Relaxed structures: F-43m AlAs(110) on Pnma GeSe(100)

6 cells of AlAs(110) on 8 of GeSe(100), with [1-10] along [01-1]; the film is strained by +3.1% and −1.5% in the plane and −0.8% along its normal. The learned potential PET-MAD placed the film on the substrate, for up to three pairs of terminations. DFT then relaxed up to 6 Å on each side of the interface, with the rest of the substrate held and the rest of the film rigid, and the same atoms of each slab alone.

The strained slab of F-43m AlAs(110) alone (54 Al and 54 As atoms), relaxed in r2SCAN+rVV10:
108
Lattice="-7.5709 9.1422 0 -11.3563 -4.5711 0 0 0 30.24" pbc="T T F"
As -9.703 -3.73 6.972
As -12.228 -0.683 6.971
As -5.288 0.079 6.972
As -14.751 2.364 6.971
As -7.811 3.127 6.972
As -10.335 6.174 6.972
Al -10.054 -1.444 7.656
Al -3.114 -0.683 7.657
Al -12.577 1.603 7.656
Al -5.638 2.364 7.656
Al -15.101 4.65 7.656
Al -8.161 5.412 7.657
Al -13.187 -1.54 9.07
Al -6.247 -0.778 9.07
Al -15.71 1.508 9.069
Al -8.77 2.27 9.07
Al -18.233 4.555 9.07
Al -11.294 5.317 9.07
As -8.627 -0.198 9.166
As -1.687 0.564 9.166
As -11.151 2.849 9.166
As -4.211 3.611 9.166
As -13.675 5.897 9.166
As -6.735 6.659 9.166
As -9.6 -3.653 11.124
As -12.124 -0.606 11.124
As -5.184 0.156 11.124
As -14.647 2.441 11.124
As -7.707 3.204 11.124
As -10.231 6.251 11.124
Al -9.734 -1.179 11.161
Al -2.794 -0.417 11.161
Al -12.258 1.869 11.161
Al -5.318 2.63 11.161
Al -14.781 4.916 11.161
Al -7.841 5.678 11.161
Al -13.197 -1.551 13.13
Al -6.257 -0.789 13.13
As -8.637 -0.209 13.13
As -1.697 0.553 13.13
Al -15.721 1.497 13.13
Al -8.781 2.259 13.13
As -11.16 2.838 13.13
As -4.22 3.6 13.13
Al -18.244 4.544 13.13
Al -11.304 5.306 13.13
As -13.684 5.886 13.13
As -6.744 6.648 13.13
As -9.583 -3.637 15.118
Al -9.727 -1.17 15.119
As -12.107 -0.59 15.118
Al -2.787 -0.408 15.119
As -5.167 0.172 15.118
Al -12.251 1.878 15.119
As -14.63 2.457 15.118
Al -5.311 2.639 15.119
As -7.69 3.219 15.118
Al -14.774 4.925 15.119
Al -7.834 5.687 15.119
As -10.214 6.267 15.118
Al -13.197 -1.551 17.107
Al -6.257 -0.789 17.107
As -8.637 -0.209 17.107
As -1.697 0.553 17.107
Al -15.721 1.497 17.107
Al -8.781 2.259 17.107
As -11.16 2.838 17.107
As -4.22 3.6 17.107
Al -18.244 4.544 17.107
Al -11.304 5.306 17.107
As -13.684 5.886 17.107
As -6.744 6.648 17.107
As -9.603 -3.657 19.111
Al -9.738 -1.182 19.076
As -12.126 -0.61 19.111
Al -2.798 -0.421 19.076
As -5.186 0.152 19.111
Al -12.261 1.865 19.076
As -14.65 2.438 19.111
Al -5.321 2.627 19.076
As -7.71 3.2 19.111
Al -14.785 4.912 19.076
Al -7.845 5.674 19.076
As -10.234 6.247 19.111
As -8.627 -0.203 21.064
As -1.687 0.559 21.064
As -11.15 2.844 21.064
As -4.21 3.606 21.064
As -13.674 5.892 21.064
As -6.734 6.653 21.064
Al -13.184 -1.543 21.171
Al -6.245 -0.782 21.171
Al -15.708 1.504 21.171
Al -8.768 2.266 21.171
Al -18.232 4.551 21.171
Al -11.292 5.313 21.171
Al -10.059 -1.445 22.579
Al -3.12 -0.683 22.579
Al -12.583 1.603 22.579
Al -5.643 2.364 22.579
Al -15.107 4.65 22.579
Al -8.167 5.412 22.579
As -9.703 -3.728 23.262
As -12.227 -0.681 23.262
As -5.287 0.081 23.262
As -14.751 2.367 23.262
As -7.811 3.128 23.262
As -10.334 6.176 23.262
